Relaxed structures: C2/c GdNbO4(110) on C2/c BiVO4(11-1)

1 cell of GdNbO4(110) on 1 of BiVO4(11-1), with [001] along [101]; the film is strained by +4.1% and −0.3% in the plane and −1.3% along its normal. The learned potential PET-MAD placed the film on the substrate, for up to three pairs of terminations. DFT then relaxed up to 6 Å on each side of the interface, with the rest of the substrate held and the rest of the film rigid, and the same atoms of each slab alone.

The interface (8 Bi, 8 Gd, 8 Nb, 64 O and 8 V atoms), relaxed in r2SCAN+rVV10:
96
Lattice="5.1177 0 0 2.558 6.3216 0 0 0 50.4" pbc="T T F"
O 5.968 4.453 7.022
Bi 5.084 0.012 7.243
O 4.489 2.168 7.425
O 1.833 1.114 7.879
V 5.01 3.641 8.091
O 3.582 4.681 8.377
O 6.555 6.241 9.092
V 2.586 0.969 9.379
O 5.822 3.413 9.635
O 3.255 2.368 10.149
O 1.401 0.374 10.411
Bi 2.519 4.568 10.481
Bi 5.099 2.014 11.714
O 6.366 6.221 11.852
O 4.398 4.277 12.065
O 1.839 3.327 12.485
V 5.121 5.631 12.863
O 1.292 0.441 13.142
O 3.833 1.874 13.744
V 2.562 3.005 14.023
O 5.844 5.309 14.401
O 3.285 4.359 14.821
O 1.291 2.45 15.048
Bi 5.121 0.347 15.198
Bi 5.12 4.034 16.363
O 3.832 1.93 16.513
O 1.838 0.021 16.739
O 6.955 5.393 17.159
V 2.561 1.375 17.537
O 1.29 2.506 17.817
O 3.831 3.94 18.418
V 2.56 5.071 18.698
O 3.284 1.054 19.076
O 0.714 0.092 19.519
O 6.412 4.503 19.704
Bi 5.123 2.431 19.875
Bi 5.115 6.118 21.026
O 3.875 3.989 21.208
O 1.834 2.106 21.393
O 4.376 1.177 21.893
V 2.571 3.445 22.197
O 6.46 4.601 22.438
O 3.843 6.037 23.043
V 5.117 0.804 23.399
O 3.21 3.12 23.768
O 5.817 2.136 24.226
O 3.869 0.227 24.448
Bi 5.094 4.488 24.502
Gd 2.597 1.84 25.656
O 3.911 6.095 25.767
O 6.71 4.096 26.179
O 4.157 3.414 26.475
Nb 2.633 5.499 26.979
O 3.979 0.563 27.208
O 1.436 1.837 27.676
Nb 5.337 3.212 27.959
O 3.741 5.345 28.504
O 6.335 4.619 28.779
Gd 2.79 0.571 29.224
O 4.093 2.613 29.199
O 1.582 2.196 30.429
Gd 2.892 4.244 30.409
O 4.433 0.205 30.872
O 4.47 5.809 31.155
Nb 5.472 1.597 31.688
O 4.262 2.985 31.942
O 6.831 4.254 32.403
Nb 5.63 5.649 32.658
O 1.515 1.43 33.187
O 4.111 0.717 33.483
Gd 3.099 2.983 33.947
O 4.404 5.035 33.91
Gd 0.652 0.32 35.121
O 1.904 4.587 35.154
O 4.757 2.589 35.593
O 2.236 1.871 35.876
Nb 5.796 3.981 36.409
O 4.586 5.369 36.663
O 4.597 0.317 37.124
Nb 3.396 1.712 37.38
O 1.839 3.814 37.909
O 4.435 3.102 38.205
O 2.129 1.112 38.582
Gd 3.432 5.381 38.656
Gd 6.061 2.772 39.788
O 4.831 0.679 39.868
O 5.095 4.965 40.184
O 2.494 4.326 40.686
Nb 3.565 0.012 41.051
O 2.331 1.448 41.206
O 5.022 2.793 41.889
Nb 3.606 4.014 42.207
O 4.485 0.061 42.653
O 4.452 5.54 42.868
Gd 1.178 1.339 42.986
O 2.606 3.111 43.455

The strained slab of C2/c GdNbO4(110) alone (8 Gd, 8 Nb and 32 O atoms), relaxed in r2SCAN+rVV10:
48
Lattice="5.1177 0 0 2.558 6.3216 0 0 0 32" pbc="T T F"
O 1.101 0.142 7.031
Gd 2.527 1.96 7.453
O 1.783 4.093 7.645
O 4.327 3.298 7.843
Nb 2.666 5.6 8.303
O 3.837 0.537 8.588
O 1.385 1.881 9.268
Nb 5.275 3.334 9.424
O 3.814 5.304 9.81
O 6.333 4.692 10.282
O 4.043 2.639 10.631
Gd 2.791 0.561 10.71
O 1.587 2.215 11.925
Gd 2.865 4.265 11.852
O 4.421 0.222 12.335
O 4.458 5.826 12.618
Nb 5.46 1.614 13.151
O 4.25 3.002 13.405
O 6.819 4.271 13.866
Nb 5.618 5.666 14.122
O 1.503 1.447 14.651
O 4.099 0.735 14.947
Gd 3.087 3 15.41
O 4.392 5.053 15.373
Gd 0.64 0.338 16.584
O 1.892 4.604 16.618
O 4.745 2.606 17.056
O 2.224 1.888 17.34
Nb 5.784 3.998 17.872
O 4.574 5.386 18.126
O 4.585 0.334 18.587
Nb 3.384 1.729 18.843
O 1.827 3.831 19.372
O 4.423 3.119 19.668
O 2.117 1.129 20.045
Gd 3.42 5.399 20.119
O 4.819 0.697 21.331
Gd 6.049 2.789 21.251
O 5.083 4.982 21.647
O 2.482 4.343 22.149
Nb 3.553 0.029 22.514
O 2.319 1.465 22.669
O 5.01 2.811 23.352
Nb 3.594 4.031 23.671
O 4.473 0.078 24.116
O 4.44 5.557 24.331
Gd 1.166 1.356 24.449
O 2.594 3.128 24.918
